Relaxed structures from a DFT study of Sn substituting for Si at the (110) twin boundary in MnP-type NiSi

They can include metastable forms and reference structures, such as a clean host or a free molecule. Learned potentials proposed many of the starting structures, and made any amorphous part.

A bicrystal and its third vector (Ni72Si71Sn), relaxed in r2SCAN:
144
Lattice="5.5689 6.1081 0 -5.5689 6.1081 -0.0008 0.0017 -0.0017 25.1454" pbc="T T T"
Ni -0.311 5.531 0.005
Ni -0.311 11.64 0.006
Si -0.964 3.312 0.407
Si -0.962 9.42 0.41
Si -1.76 7.011 0.972
Si 3.807 7.01 0.977
Ni 0.385 1.621 1.333
Ni -2.462 4.835 1.296
Ni 3.11 4.833 1.299
Ni 0.386 7.729 1.34
Si -4.619 5.474 1.93
Si 0.954 5.472 1.925
Si 1.887 3.086 2.238
Si 1.889 9.194 2.239
Ni -0.349 3.766 2.725
Ni -0.346 9.874 2.73
Ni -3.116 6.907 2.86
Ni 2.456 6.904 2.867
Si -0.906 1.543 3.273
Si -0.909 7.652 3.272
Si -1.856 5.172 3.624
Si 3.724 5.174 3.628
Ni 0.346 5.935 4.149
Ni -2.444 2.951 4.194
Ni -5.226 5.928 4.162
Ni -2.444 9.058 4.196
Si 0.938 3.676 4.644
Si 0.939 9.779 4.65
Si -3.723 7.355 5.085
Si 1.857 7.355 5.095
Ni -0.348 1.98 5.533
Ni -0.34 8.083 5.536
Ni -3.131 5.096 5.574
Ni 2.452 5.099 5.558
Si -0.948 5.804 6.025
Si 4.652 5.82 6.082
Si -1.875 3.374 6.466
Si -1.862 9.489 6.459
Ni 0.327 4.089 6.937
Ni -2.458 7.222 6.988
Ni 3.134 7.218 7.013
Ni 0.347 10.208 6.958
Si 0.925 1.838 7.445
Si 0.939 7.948 7.45
Si 1.863 5.494 7.834
Si -3.708 5.515 7.898
Ni -0.402 6.247 8.211
Ni 2.437 3.255 8.377
Ni 5.242 6.243 8.359
Ni 2.448 9.365 8.399
Si -0.932 3.984 8.893
Si -0.945 10.142 8.871
Si -1.876 7.645 9.27
Si 3.688 7.628 9.303
Ni 0.309 8.496 9.647
Ni 0.334 2.255 9.684
Ni -2.406 5.407 9.821
Ni 3.173 5.385 9.811
Si -4.658 6.09 10.334
Sn 0.788 6.116 10.368
Si 1.89 3.606 10.637
Si 1.865 9.821 10.656
Ni -3.119 7.505 11.256
Ni 2.48 7.612 11.314
Ni -0.303 10.452 11.281
Ni -0.337 4.174 11.354
Si -0.981 2.086 11.616
Si -0.987 8.285 11.608
Si -1.77 5.816 12.194
Si 3.761 5.834 12.166
Ni 0.335 0.553 12.612
Ni -2.458 3.621 12.613
Ni 3.098 3.631 12.586
Ni 0.305 6.767 12.765
Si 0.958 2.811 13.016
Si 0.982 8.957 13.018
Si -3.776 5.216 13.587
Si 1.791 5.233 13.598
Ni -3.132 7.409 13.929
Ni 2.479 7.417 13.939
Ni -0.378 10.623 13.947
Ni -0.373 4.519 13.955
Si 4.634 6.767 14.533
Si -1 6.767 14.587
Si -1.897 9.165 14.841
Si -1.871 3.05 14.86
Ni 0.341 8.464 15.328
Ni 0.351 2.372 15.35
Ni -2.465 5.328 15.503
Ni 3.125 5.343 15.486
Si 0.915 4.596 15.893
Si 0.9 10.688 15.888
Si -3.724 7.069 16.258
Si 1.848 7.067 16.251
Ni 2.446 3.184 16.813
Ni -0.345 6.307 16.791
Ni 5.227 6.307 16.775
Ni 2.443 9.286 16.81
Si -0.938 2.453 17.267
Si -0.938 8.564 17.256
Si -1.853 4.88 17.716
Si 3.72 4.885 17.707
Ni 0.345 4.151 18.149
Ni 0.345 10.26 18.148
Ni -2.445 7.142 18.194
Ni 3.125 7.142 18.193
Si -4.642 6.422 18.685
Si 0.931 6.423 18.69
Si 1.863 2.752 19.076
Si 1.864 8.862 19.076
Ni -0.334 2.035 19.569
Ni -3.124 5.025 19.622
Ni 2.447 5.023 19.617
Ni -0.333 8.141 19.564
Si -0.925 4.29 20.062
Si -0.924 10.398 20.057
Si -1.838 6.723 20.496
Si 3.73 6.723 20.497
Ni -2.437 2.869 20.987
Ni -5.223 5.998 20.951
Ni 0.347 5.998 20.953
Ni -2.436 8.977 20.983
Si 0.938 2.113 21.512
Si 0.936 8.221 21.511
Si -3.689 4.588 21.876
Si 1.882 4.588 21.874
Ni -0.325 3.844 22.284
Ni -0.326 9.953 22.282
Ni -3.128 6.815 22.413
Ni 2.441 6.815 22.414
Si -0.893 6.135 22.907
Si 4.677 6.134 22.907
Si -1.83 2.412 23.218
Si -1.829 8.521 23.215
Ni 0.329 1.775 23.843
Ni -2.395 4.668 23.809
Ni 3.174 4.669 23.808
Ni 0.329 7.883 23.845
Si 1.027 3.952 24.172
Si 1.026 10.061 24.173
Si -3.744 6.362 24.734
Si 1.826 6.362 24.735
Ni -3.092 8.581 25.138
Ni 2.476 8.581 25.141

A bicrystal and its third vector (Ni36Si35Sn), relaxed in r2SCAN:
72
Lattice="5.5689 0 0.002 0 6.1081 -0.0025 0.009 -0.0102 25.256" pbc="T T T"
Si 4.599 3.315 0.393
Si 3.801 0.905 0.962
Ni 0.379 1.624 1.321
Ni 3.103 4.836 1.284
Si 0.945 5.477 1.913
Si 1.881 3.088 2.225
Ni 5.214 3.767 2.711
Ni 2.448 0.801 2.851
Si 4.656 1.546 3.261
Si 3.714 5.176 3.607
Ni 0.339 5.933 4.142
Ni 3.118 2.951 4.184
Si 0.93 3.672 4.63
Si 1.844 1.251 5.081
Ni 5.219 1.978 5.528
Ni 2.438 5.101 5.542
Si 4.621 5.812 6.03
Si 3.685 3.379 6.453
Ni 0.334 4.097 6.923
Ni 3.114 1.117 6.995
Si 0.93 1.842 7.446
Si 1.879 5.491 7.841
Ni 5.18 0.141 8.23
Ni 2.439 3.25 8.4
Si 4.621 3.998 8.841
Si 3.69 1.515 9.316
Ni 0.304 2.36 9.656
Ni 3.214 5.365 9.833
Sn 0.813 6.088 10.393
Si 1.932 3.579 10.69
Ni 2.551 1.411 11.392
Ni 5.282 4.16 11.446
Si 4.637 2.075 11.67
Si 3.82 5.752 12.241
Ni 3.12 3.572 12.678
Ni 0.337 0.581 12.827
Si 0.986 2.807 13.102
Si 1.827 5.192 13.676
Ni 2.465 1.287 14.046
Ni 5.213 4.495 14.047
Si 4.603 0.636 14.661
Si 3.698 3.037 14.94
Ni 0.355 2.344 15.429
Ni 3.125 5.315 15.592
Si 0.92 4.569 15.983
Si 1.854 0.94 16.353
Ni 5.236 0.179 16.882
Ni 2.455 3.16 16.905
Si 4.641 2.435 17.354
Si 3.729 4.861 17.808
Ni 0.355 4.131 18.242
Ni 3.135 1.014 18.289
Si 0.94 0.294 18.785
Si 1.873 2.733 19.169
Ni 5.246 2.014 19.661
Ni 2.457 5.004 19.715
Si 4.656 4.271 20.156
Si 3.741 0.595 20.593
Ni 0.357 5.98 21.048
Ni 3.142 2.85 21.079
Si 0.946 2.097 21.606
Si 1.891 4.57 21.971
Ni 5.253 3.828 22.381
Ni 2.45 0.69 22.51
Si 4.685 0.01 23.003
Si 3.748 2.396 23.313
Ni 0.339 1.76 23.936
Ni 3.182 4.654 23.905
Si 1.035 3.938 24.269
Si 1.834 0.239 24.831
Ni 2.485 2.459 25.236
Ni 5.261 5.525 25.247
